Relaxed structures: R-3m MgB9N(0001) on R-3c FeBO3(0001)

3 cells of MgB9N(0001) on 4 of FeBO3(0001), with [10-10] along [1-210]; the film is strained by −2.7% and −2.7% in the plane and +1.7% along its normal. The learned potential PET-MAD placed the film on the substrate, for up to three pairs of terminations. DFT then relaxed up to 6 Å on each side of the interface, with the rest of the substrate held and the rest of the film rigid, and the same atoms of each slab alone.

The interface (194 B, 32 Fe, 18 Mg, 18 N and 96 O atoms), relaxed in r2SCAN+rVV10:
358
Lattice="-9.2278 0 0 4.6139 -7.9915 0 0 0 53.76" pbc="T T F"
O 0.836 -4.328 7.347
O -1.471 -0.332 7.347
O -4.101 -6.876 7.367
O -6.214 -5.217 7.419
B 2.237 -4.111 7.353
O -6.408 -2.88 7.367
O -8.521 -1.221 7.419
B -0.07 -0.115 7.353
Fe -4.765 -5.551 8.442
Fe -7.071 -1.555 8.442
Fe 0.12 -5.191 8.723
Fe -2.186 -1.196 8.723
O -0.934 -6.627 9.345
O -3.241 -2.631 9.345
B -2.337 -6.632 9.467
O -3.017 -5.419 9.471
B -4.644 -2.636 9.467
O -5.324 -1.423 9.471
O 1.516 -7.791 9.628
O -0.791 -3.796 9.628
O -2.954 -7.83 9.687
B 2.291 -6.653 9.75
O -5.261 -3.834 9.687
B -0.016 -2.657 9.75
O 3.65 -6.722 9.781
O 1.645 -5.452 9.823
O 1.343 -2.726 9.781
O -0.662 -1.456 9.823
Fe -2.372 -4.023 10.774
Fe -4.679 -0.027 10.774
Fe -4.54 -7.968 10.879
Fe -6.847 -3.972 10.879
O -1.399 -5.353 11.918
O -3.705 -1.357 11.918
O -3.903 -6.504 12.004
O 0.656 -6.542 11.988
O -5.975 -5.314 12.039
B -4.602 -5.319 12.014
B -0.015 -5.334 11.997
O -3.913 -4.123 11.974
O 0.677 -4.14 12.018
O -6.21 -2.509 12.004
O -1.651 -2.546 11.988
O -8.282 -1.319 12.039
B -6.909 -1.323 12.014
B -2.322 -1.339 11.997
O -6.221 -0.128 11.974
O -1.63 -0.144 12.018
Fe -2.307 -6.66 13.16
Fe 2.307 -6.66 13.16
Fe -4.614 -2.664 13.16
Fe 0 -2.664 13.16
O -0.689 -6.797 14.358
O 3.924 -6.797 14.358
O -2.996 -5.19 14.358
O 1.618 -5.19 14.358
O -5.542 -3.996 14.358
B -2.307 -3.996 14.358
O -0.928 -3.996 14.358
B 2.307 -3.996 14.358
O -2.996 -2.802 14.358
O 1.617 -2.802 14.358
O -5.303 -1.194 14.358
O -0.689 -1.194 14.358
O -7.849 0 14.358
B -4.614 0 14.358
O -3.235 0 14.358
B 0 0 14.358
Fe -4.614 -5.328 15.557
Fe 0 -5.328 15.557
Fe -6.921 -1.332 15.557
Fe -2.307 -1.332 15.557
O -1.617 -7.854 16.755
O 2.996 -7.854 16.755
O -3.686 -6.66 16.755
B -2.307 -6.66 16.755
O 0.928 -6.66 16.755
B 2.307 -6.66 16.755
O -1.617 -5.465 16.755
O 2.996 -5.465 16.755
O -3.924 -3.858 16.755
O 0.689 -3.858 16.755
O -5.993 -2.664 16.755
B -4.614 -2.664 16.755
O -1.379 -2.664 16.755
B 0 -2.664 16.755
O -3.925 -1.47 16.755
O 0.689 -1.47 16.755
Fe -2.307 -3.996 17.953
Fe 2.307 -3.996 17.953
Fe -4.614 0 17.953
Fe 0 0 17.953
O -5.303 -6.522 19.151
O -0.689 -6.522 19.151
B -4.614 -5.328 19.151
O -3.235 -5.328 19.151
B 0 -5.328 19.151
O 1.379 -5.328 19.151
O -5.303 -4.133 19.151
O -0.689 -4.133 19.151
O -7.61 -2.526 19.151
O -2.996 -2.526 19.151
B -6.921 -1.332 19.151
O -5.542 -1.332 19.151
B -2.307 -1.332 19.151
O -0.928 -1.332 19.151
O -7.61 -0.138 19.151
O -2.996 -0.138 19.151
Fe -2.307 -6.66 20.349
Fe 2.307 -6.66 20.349
Fe -4.614 -2.664 20.349
Fe 0 -2.664 20.349
O -1.375 -7.975 21.549
O -3.938 -6.814 21.505
O 2.982 -5.175 21.505
O -3.675 -3.973 21.536
B -2.304 -3.994 21.541
B 2.282 -3.994 21.513
O -6.257 -2.8 21.521
O 0.677 -1.198 21.54
B -4.616 -0.004 21.547
O -1.39 -0.019 21.517
B -0.018 -0.016 21.504
O 0.7 -6.821 21.566
O -1.652 -5.203 21.563
O 0.908 -3.99 21.566
O -1.595 -2.829 21.577
O -3.951 -1.209 21.569
Fe -4.576 -5.337 22.641
Fe -0.083 -5.342 22.729
Fe -2.347 -1.352 22.719
Fe -6.909 -1.33 22.694
O 3.611 -6.622 23.757
O 1.498 -5.562 23.838
O -5.262 -3.84 23.784
O -2.97 -7.857 23.862
B 2.249 -6.709 23.893
B -4.62 -2.626 23.933
O -0.778 -1.56 23.92
B -2.333 -6.641 23.97
O -3.049 -5.479 24.002
B -0.05 -2.718 24.029
O 1.328 -2.624 24.003
O -5.34 -1.481 23.996
O 1.66 -7.915 24.121
O -0.968 -6.615 24.056
O -3.259 -2.604 24.076
O -0.677 -3.916 24.23
Fe 2.378 -4.147 24.722
Fe -0.06 -0.014 24.74
Fe -0.008 -7.902 25.156
Fe -2.431 -3.925 25.207
O 2.825 -5.637 26.083
O -4.283 -6.83 26.174
O -4.223 -4.391 26.188
B -4.956 -5.636 26.317
B -7.479 -1.843 26.289
O -6.539 -0.863 26.269
O -7.13 -3.193 26.443
O 0.427 -1.468 26.397
B -0.125 -7.272 27.349
B -1.731 -2.94 27.318
B 3.009 -5.38 27.554
Mg 0.096 -4.661 27.563
B -4.796 -4.412 27.597
B -0.252 -2.115 27.595
Mg -4.213 -1.866 27.614
B -6.201 -0.234 27.579
B -6.376 -3.59 27.693
Mg -4.024 -7.748 27.781
B -1.428 -6.464 27.826
B -1.892 -1.469 27.896
B 0.822 -7.206 28.865
B 2.37 -6.332 28.851
B -2.245 -5.426 28.892
B -3.773 -4.504 28.926
B -2.243 -3.619 28.916
B -2.263 -0.153 28.893
B -6.873 -2.752 29.005
B 0.798 -1.931 28.967
B -6.876 -1.01 28.955
N 0.318 -4.548 29.625
N -4.301 -7.211 29.686
N -4.314 -1.882 29.667
B 3.479 -7.216 29.949
B 1.037 -5.803 29.932
B -3.583 -5.951 29.956
B -1.12 -4.529 29.964
B 1.029 -3.311 30.003
B -3.575 -3.121 29.984
B -5.747 -1.879 30.012
B -3.601 -0.629 29.965
B -8.206 -0.474 30.024
B 0.208 -7.203 30.587
B -1.948 -5.955 30.607
B 2.666 -5.798 30.577
B -4.394 -4.543 30.606
B -6.561 -3.299 30.641
B -1.943 -3.121 30.617
B 0.208 -1.893 30.643
B -1.952 -0.63 30.616
B -6.568 -0.463 30.631
N -1.231 -7.202 30.963
N -5.838 -4.553 30.962
N -1.234 -1.874 30.988
B 2.846 -7.201 31.636
B 1.34 -6.334 31.624
B -3.264 -5.413 31.642
B -1.755 -4.54 31.641
B -3.266 -3.675 31.648
B -3.274 -0.083 31.637
B 1.347 -2.759 31.669
B -6.378 -1.878 31.67
B -7.884 -1.024 31.673
B 3.928 -7.2 32.94
B -3.797 -6.353 32.94
B 0.799 -5.412 32.94
B -0.686 -4.536 32.94
B 0.817 -3.689 32.94
B -3.815 -2.748 32.94
B -5.3 -1.873 32.94
B -3.797 -1.025 32.94
B -8.429 -0.085 32.94
Mg -1.231 -7.212 33.037
Mg -5.845 -4.548 33.037
Mg -1.231 -1.884 33.037
Mg 1.846 -7.211 34.303
Mg -2.768 -4.548 34.303
Mg -7.382 -1.884 34.303
B -3.31 -7.217 34.398
B -4.798 -6.343 34.394
B -0.194 -5.404 34.396
B 1.304 -4.553 34.398
B -0.184 -3.679 34.394
B -4.808 -2.741 34.396
B -3.31 -1.889 34.398
B -4.798 -1.016 34.394
B -0.194 -0.077 34.396
B -2.237 -7.215 35.694
B -0.729 -6.336 35.694
B -5.335 -5.417 35.693
B 2.377 -4.551 35.694
B -5.342 -3.672 35.694
B -0.721 -2.753 35.693
B -2.237 -1.887 35.694
B -0.729 -1.009 35.694
B -5.335 -0.089 35.693
N 1.848 -7.21 36.372
N -2.766 -4.546 36.372
N -7.38 -1.882 36.372
B 0.407 -7.205 36.727
B 2.574 -5.965 36.727
B -2.051 -5.798 36.727
B -4.207 -4.542 36.727
B -2.039 -3.301 36.727
B -6.665 -3.134 36.727
B 0.407 -1.878 36.727
B -6.653 -0.637 36.727
B -2.051 -0.47 36.727
B -2.863 -7.218 37.373
B -5.02 -5.96 37.373
B -0.416 -5.792 37.374
B 1.751 -4.554 37.373
B -0.406 -3.296 37.373
B -5.03 -3.128 37.374
B -2.863 -1.89 37.373
B -5.02 -0.632 37.373
B -0.416 -0.464 37.374
N -4.304 -7.211 37.73
N 0.31 -4.547 37.73
N -4.304 -1.883 37.73
B -0.22 -7.206 38.407
B -1.737 -6.34 38.407
B 2.887 -5.423 38.407
B -4.833 -4.543 38.407
B -6.351 -3.677 38.407
B -1.727 -2.759 38.407
B -0.22 -1.879 38.407
B -1.737 -1.013 38.407
B -6.341 -0.095 38.407
B 0.852 -7.2 39.704
B 2.355 -6.353 39.704
B -2.277 -5.412 39.704
B -3.761 -4.536 39.704
B -2.259 -3.689 39.704
B -6.891 -2.748 39.704
B 0.852 -1.873 39.704
B -6.873 -1.025 39.704
B -2.277 -0.085 39.704
Mg -4.307 -7.212 39.8
Mg 0.307 -4.548 39.8
Mg -4.307 -1.884 39.8
Mg -1.23 -7.211 41.066
Mg -5.844 -4.548 41.066
Mg -1.23 -1.884 41.066
B 2.842 -7.217 41.162
B 1.354 -6.343 41.158
B -3.27 -5.404 41.16
B -1.772 -4.553 41.162
B -3.26 -3.679 41.158
B 1.344 -2.741 41.16
B -6.386 -1.889 41.162
B -7.874 -1.016 41.158
B -3.27 -0.077 41.16
B 3.918 -7.211 42.452
B -3.802 -6.338 42.452
B 0.815 -5.415 42.452
B -0.696 -4.547 42.452
B 0.811 -3.674 42.452
B -3.799 -2.752 42.452
B -5.31 -1.883 42.452
B -3.803 -1.01 42.452
B -8.413 -0.088 42.452
N -1.228 -7.207 43.144
N -5.842 -4.543 43.144
N -1.228 -1.879 43.144
B -2.669 -7.207 43.502
B -0.506 -5.96 43.502
B -5.123 -5.793 43.5
B 1.945 -4.544 43.502
B -5.12 -3.296 43.502
B -0.509 -3.129 43.5
B -2.669 -1.88 43.502
B -0.506 -0.632 43.502
B -5.123 -0.465 43.5
B 3.293 -7.209 44.123
B 1.125 -5.956 44.124
B -3.489 -5.796 44.122
B -1.321 -4.545 44.123
B -3.489 -3.292 44.124
B 1.124 -3.132 44.122
B -5.934 -1.881 44.123
B -8.103 -0.629 44.124
B -3.49 -0.468 44.122
N 1.847 -7.208 44.423
N -2.767 -4.544 44.423
N -7.38 -1.88 44.423
B -3.309 -7.208 45.202
B -4.801 -6.349 45.2
B -0.188 -5.408 45.205
B 1.305 -4.544 45.202
B -0.188 -3.685 45.2
B -4.802 -2.744 45.205
B -3.309 -1.88 45.202
B -4.801 -1.021 45.2
B -0.188 -0.08 45.205
B -2.155 -7.204 46.403
B -0.77 -6.406 46.405
B -5.385 -5.34 46.385
B 2.459 -4.541 46.403
B -5.384 -3.742 46.405
B -0.771 -2.676 46.385
B -2.155 -1.877 46.403
B -0.77 -1.078 46.405
B -5.385 -0.012 46.385
Mg 1.852 -7.226 46.498
Mg -2.762 -4.562 46.498
Mg -7.376 -1.898 46.498

The strained slab of R-3m MgB9N(0001) alone (162 B, 18 Mg and 18 N atoms), relaxed in r2SCAN+rVV10:
198
Lattice="-9.2278 0 0 4.6139 -7.9915 0 0 0 32" pbc="T T F"
B -1.786 -2.844 6.348
B -4.865 -4.497 6.52
Mg -4.636 -1.844 6.534
B -0.313 -7.293 6.631
Mg -3.957 -6.74 6.572
B -1.647 -6.399 6.632
Mg 0.245 -4.903 6.569
B -6.366 -0.02 6.625
B 3.082 -5.418 6.721
B -6.224 -3.742 6.741
B -0.448 -2.319 6.888
B -1.994 -1.426 6.893
B 0.837 -7.252 7.847
B 2.341 -6.393 7.833
B -2.254 -5.381 7.834
B -6.95 -1.039 7.822
B -3.777 -4.506 7.858
B -2.251 -3.611 7.908
B -6.928 -2.78 7.872
B 0.783 -1.931 7.9
B -2.281 -0.157 7.902
N -4.315 -7.211 8.571
N 0.297 -4.573 8.608
N -4.344 -1.889 8.598
B 3.477 -7.239 8.907
B -3.597 -5.957 8.92
B 1.021 -5.825 8.919
B -1.139 -4.545 8.933
B 1.012 -3.328 8.946
B -3.608 -3.121 8.929
B -5.784 -1.893 8.921
B -3.611 -0.652 8.937
B -8.236 -0.483 8.904
B 0.194 -7.226 9.55
B -1.966 -5.965 9.548
B 2.65 -5.815 9.545
B -6.6 -0.475 9.532
B -4.416 -4.55 9.555
B -6.587 -3.314 9.566
B -1.969 -3.132 9.587
B 0.19 -1.897 9.588
B -1.964 -0.649 9.589
N -1.254 -7.222 9.889
N -5.861 -4.563 9.902
N -1.247 -1.893 9.951
B 2.839 -7.216 10.596
B 1.327 -6.356 10.593
B -3.284 -5.425 10.592
B -1.782 -4.556 10.599
B -3.294 -3.686 10.598
B 1.329 -2.763 10.608
B -6.396 -1.888 10.592
B -7.907 -1.021 10.594
B -3.287 -0.1 10.601
B 3.91 -7.211 11.887
B -3.816 -6.363 11.887
B 0.78 -5.423 11.888
B -0.704 -4.547 11.887
B 0.798 -3.699 11.887
B -3.833 -2.759 11.888
B -5.318 -1.883 11.887
B -3.816 -1.036 11.887
B -8.447 -0.095 11.888
Mg -1.25 -7.223 11.984
Mg -5.864 -4.559 11.984
Mg -1.25 -1.895 11.984
Mg 1.827 -7.222 13.25
Mg -2.787 -4.558 13.25
Mg -7.401 -1.895 13.25
B -3.329 -7.228 13.345
B -4.817 -6.354 13.342
B -0.212 -5.415 13.344
B 1.285 -4.564 13.345
B -0.203 -3.69 13.342
B -4.826 -2.751 13.344
B -3.329 -1.9 13.345
B -4.817 -1.026 13.342
B -0.212 -0.088 13.344
B -2.255 -7.226 14.641
B -0.747 -6.347 14.641
B -5.353 -5.428 14.64
B 2.359 -4.562 14.641
B -5.361 -3.683 14.641
B -0.739 -2.764 14.64
B -2.255 -1.898 14.641
B -0.747 -1.02 14.641
B -5.353 -0.1 14.64
N 1.83 -7.221 15.319
N -2.784 -4.557 15.319
N -7.398 -1.893 15.319
B 0.389 -7.216 15.674
B 2.556 -5.976 15.674
B -2.07 -5.809 15.675
B -4.225 -4.552 15.674
B -2.058 -3.312 15.674
B -6.684 -3.145 15.675
B 0.389 -1.888 15.674
B -6.672 -0.648 15.674
B -2.07 -0.481 15.675
B -2.882 -7.228 16.321
B -5.038 -5.971 16.32
B -0.435 -5.803 16.321
B 1.732 -4.564 16.321
B -0.424 -3.307 16.32
B -5.049 -3.139 16.321
B -2.882 -1.901 16.321
B -5.038 -0.643 16.32
B -0.435 -0.475 16.321
N -4.323 -7.222 16.677
N 0.291 -4.558 16.677
N -4.323 -1.894 16.677
B -0.238 -7.217 17.354
B -1.756 -6.351 17.355
B 2.869 -5.433 17.354
B -4.852 -4.553 17.354
B -6.37 -3.687 17.355
B -1.745 -2.77 17.354
B -0.238 -1.889 17.354
B -1.756 -1.024 17.355
B -6.359 -0.106 17.354
Mg -4.326 -7.223 18.748
B 0.834 -7.211 18.651
B 2.336 -6.363 18.651
B -2.295 -5.423 18.652
Mg 0.288 -4.559 18.748
B -3.78 -4.547 18.651
B -2.278 -3.699 18.651
B -6.909 -2.759 18.652
Mg -4.326 -1.895 18.748
B 0.834 -1.883 18.651
B -6.892 -1.036 18.651
B -2.296 -0.095 18.652
Mg -1.249 -7.222 20.014
Mg -5.863 -4.558 20.014
Mg -1.249 -1.895 20.014
B 2.823 -7.228 20.109
B 1.335 -6.354 20.105
B -3.288 -5.415 20.108
B -1.791 -4.564 20.109
B -3.279 -3.69 20.105
B 1.326 -2.751 20.108
B -6.405 -1.9 20.109
B -7.893 -1.026 20.105
B -3.288 -0.088 20.108
B 3.899 -7.222 21.399
B -3.821 -6.349 21.399
B 0.797 -5.426 21.399
B -0.715 -4.558 21.399
B 0.793 -3.685 21.399
B -3.817 -2.762 21.399
B -5.328 -1.894 21.399
B -3.821 -1.021 21.399
B -8.431 -0.099 21.399
N -1.247 -7.218 22.092
N -5.861 -4.554 22.092
N -1.247 -1.89 22.092
B -2.688 -7.218 22.449
B -0.524 -5.971 22.449
B -5.141 -5.803 22.447
B 1.926 -4.554 22.449
B -5.138 -3.307 22.449
B -0.527 -3.139 22.447
B -2.688 -1.891 22.449
B -0.524 -0.643 22.449
B -5.141 -0.476 22.447
B 3.275 -7.22 23.07
B 1.106 -5.967 23.072
B -3.508 -5.807 23.069
B -1.339 -4.556 23.07
B -3.508 -3.303 23.072
B 1.106 -3.143 23.069
B -5.953 -1.892 23.07
B -8.121 -0.639 23.072
B -3.508 -0.479 23.069
N 1.829 -7.219 23.371
N -2.785 -4.555 23.371
N -7.399 -1.891 23.371
B -3.327 -7.219 24.149
B -4.82 -6.359 24.147
B 1.287 -4.555 24.149
B -0.206 -3.696 24.147
B -3.327 -1.891 24.149
B -4.82 -1.032 24.147
B -0.206 -5.418 24.152
B -4.82 -2.755 24.152
B -0.206 -0.091 24.152
B -5.403 -5.35 25.332
B -0.789 -2.686 25.332
B -5.403 -0.023 25.332
B -2.174 -7.215 25.35
Mg 1.834 -7.237 25.445
B -0.788 -6.417 25.352
Mg -2.78 -4.573 25.445
B 2.44 -4.551 25.35
B -5.402 -3.753 25.352
Mg -7.394 -1.909 25.445
B -2.174 -1.888 25.35
B -0.788 -1.089 25.352
